Relaxed structures: In2S

Films of In2S with (10-10) faces were cut to different thicknesses. Each has the bulk's composition, and bare surfaces. The in-plane lattice was held at the bulk's, and all atoms relaxed.

In2S (P31m), relaxed in r2SCAN:
{"group": "P31m", "cell": {"a": 6.696, "c": 5.94}, "sites": [["In", "3c", 0, 0.3682, 0.5803], ["In", "3c", 0, 0.7072, 0.0005], ["S", "1a", 0, 0, 0.3988], ["S", "2b", "1/3", "2/3", 0.247]]}

In2S (P31m), relaxed in PBEsol:
{"group": "P31m", "cell": {"a": 6.58, "c": 5.844}, "sites": [["In", "3c", 0, 0.373, 0.5828], ["In", "3c", 0, 0.7105, 0.998], ["S", "1a", 0, 0, 0.3961], ["S", "2b", "1/3", "2/3", 0.2484]]}

The (10-10) surface of In2S (P31m), 5.7 Å film, relaxed in r2SCAN:
9
Lattice="6.6965 0 0 0 5.9418 0 0 0 17.2515" pbc="T T F"
In 2.131 3.4 6.547
In 4.484 0.125 6.712
S 0.017 1.634 6.845
S 3.392 1.977 8.626
In 5.692 3.366 8.626
In 1.089 5.939 8.626
S 0.017 1.634 10.407
In 4.484 0.125 10.54
In 2.131 3.4 10.704

The (10-10) surface of In2S (P31m), 5.7 Å film, relaxed in PBEsol:
9
Lattice="6.5801 0 0 0 5.8443 0 0 0 17.2515" pbc="T T F"
In 2.051 3.47 6.602
S 0.023 1.54 6.823
In 4.393 0.024 6.877
S 3.316 2.072 8.626
In 5.666 3.272 8.626
In 1.113 5.833 8.626
In 4.393 0.024 10.374
S 0.023 1.54 10.429
In 2.051 3.47 10.65

The (10-10) surface of In2S (P31m), 11.4 Å film, relaxed in r2SCAN:
18
Lattice="6.6965 0 0 0 5.9418 0 0 0 22.9504" pbc="T T F"
In 2.051 3.796 6.555
S 6.493 1.29 6.772
In 4.547 5.626 7.125
In 5.798 3.184 8.424
In 1.356 0.163 8.53
S 3.206 2.345 8.581
In 4.477 0.017 10.339
S 0.076 1.53 10.548
In 2.131 3.65 10.547
S 3.424 1.53 12.402
In 5.479 3.65 12.404
In 1.129 0.017 12.611
In 4.704 0.163 14.42
S 6.554 2.345 14.37
In 2.449 3.184 14.526
In 1.199 5.626 15.825
S 3.145 1.29 16.178
In 5.399 3.796 16.396

The (10-10) surface of In2S (P31m), 11.4 Å film, relaxed in PBEsol:
18
Lattice="6.5801 0 0 0 5.8443 0 0 0 22.9504" pbc="T T F"
In 1.949 3.606 6.589
S 6.492 1.397 6.807
In 4.405 5.702 7.13
In 5.737 3.24 8.53
In 1.314 0.078 8.575
S 3.235 2.282 8.602
In 4.329 5.804 10.326
S 0.053 1.498 10.555
In 2.095 3.481 10.65
In 5.385 3.481 12.301
S 3.343 1.498 12.396
In 1.039 5.804 12.625
S 6.525 2.282 14.349
In 4.604 0.078 14.375
In 2.447 3.24 14.42
In 1.115 5.702 15.821
S 3.202 1.397 16.143
In 5.239 3.606 16.362

The (10-10) surface of In2S (P31m), 17.1 Å film, relaxed in r2SCAN:
27
Lattice="6.6965 0 0 0 5.9418 0 0 0 28.6492" pbc="T T F"
In 1.992 3.757 6.532
S 6.502 1.207 6.71
In 4.518 5.595 7.097
In 5.793 3.162 8.279
In 1.343 0.149 8.518
S 3.195 2.311 8.534
In 4.454 0.035 10.296
S 0.062 1.708 10.49
In 2.203 3.639 10.547
In 5.426 3.507 12.242
S 3.411 1.38 12.384
In 1.027 0.048 12.58
In 4.773 0.009 14.325
S 0.018 2.344 14.325
In 2.411 3.511 14.325
In 1.027 0.048 16.07
S 3.411 1.38 16.265
In 5.426 3.507 16.408
In 2.203 3.639 18.102
S 0.062 1.708 18.159
In 4.454 0.035 18.354
In 1.343 0.149 20.131
S 3.195 2.311 20.115
In 5.793 3.162 20.371
In 4.518 5.595 21.553
S 6.502 1.207 21.939
In 1.992 3.757 22.117

The (10-10) surface of In2S (P31m), 17.1 Å film, relaxed in PBEsol:
27
Lattice="6.5801 0 0 0 5.8443 0 0 0 28.6492" pbc="T T F"
In 1.922 3.568 6.603
S 6.482 1.327 6.784
In 4.392 5.661 7.13
In 5.727 3.236 8.436
In 1.292 0.076 8.601
S 3.228 2.26 8.617
In 4.341 0.009 10.319
S 0.055 1.665 10.545
In 2.176 3.511 10.687
In 5.322 3.444 12.258
S 3.313 1.373 12.421
In 0.974 5.837 12.623
S 6.576 2.256 14.325
In 2.412 3.408 14.325
In 4.683 5.83 14.325
In 0.974 5.837 16.026
S 3.313 1.373 16.229
In 5.322 3.444 16.391
In 2.176 3.511 17.962
S 0.055 1.665 18.104
In 4.341 0.009 18.33
In 1.292 0.076 20.048
S 3.228 2.26 20.032
In 5.727 3.236 20.213
In 4.392 5.661 21.519
S 6.482 1.327 21.865
In 1.922 3.568 22.047

The (10-10) surface of In2S (P31m), 22.8 Å film, relaxed in r2SCAN:
36
Lattice="6.6965 0 0 0 5.9418 0 0 0 34.348" pbc="T T F"
In 4.359 0.807 6.09
In 2.268 3.638 6.509
S 0.019 2.168 6.696
In 5.269 3.977 7.848
In 1.102 0.17 8.171
S 3.387 1.725 8.537
S 0.1 1.081 10.426
In 2.014 3.344 10.413
In 4.365 5.853 10.379
In 5.768 3.391 12.086
S 3.474 1.884 12.28
In 1.323 5.788 12.45
In 4.656 5.882 14.124
S 0.037 1.993 14.291
In 2.463 3.289 14.527
In 0.925 5.723 15.962
S 3.302 1.058 16.16
In 5.391 3.311 16.214
In 2.043 3.311 18.134
S 6.651 1.058 18.188
In 4.274 5.723 18.386
In 5.812 3.289 19.821
S 3.385 1.993 20.057
In 1.308 5.882 20.224
In 4.671 5.788 21.898
S 0.126 1.884 22.068
In 2.42 3.391 22.262
S 3.449 1.081 23.922
In 5.363 3.344 23.935
In 1.016 5.853 23.969
S 0.039 1.725 25.811
In 4.45 0.17 26.177
In 1.921 3.977 26.5
S 3.368 2.168 27.652
In 5.616 3.638 27.839
In 1.011 0.807 28.258

The (10-10) surface of In2S (P31m), 22.8 Å film, relaxed in PBEsol:
36
Lattice="6.5801 0 0 0 5.8443 0 0 0 34.348" pbc="T T F"
In 4.171 0.683 6.304
In 2.264 3.459 6.658
S 6.574 1.984 6.78
In 5.209 3.778 8.061
In 1.058 0.063 8.32
S 3.287 1.708 8.745
S 6.571 1.074 10.497
In 1.929 3.325 10.543
In 4.203 5.664 10.486
In 5.624 3.307 12.097
S 3.365 1.707 12.4
In 1.148 5.763 12.612
In 4.695 5.797 14.227
S 0.112 2.109 14.331
In 2.498 3.382 14.432
In 1.022 5.742 16.007
S 3.376 1.31 16.206
In 5.404 3.323 16.354
In 2.114 3.323 17.994
S 0.086 1.31 18.142
In 4.312 5.742 18.341
In 5.788 3.382 19.916
S 3.402 2.109 20.017
In 1.405 5.797 20.121
In 4.438 5.763 21.736
S 0.075 1.707 21.948
In 2.334 3.307 22.251
In 5.219 3.325 23.805
S 3.281 1.074 23.851
In 0.913 5.664 23.862
S 6.577 1.708 25.603
In 4.348 0.063 26.028
In 1.919 3.778 26.287
S 3.284 1.984 27.568
In 5.554 3.459 27.69
In 0.881 0.683 28.044
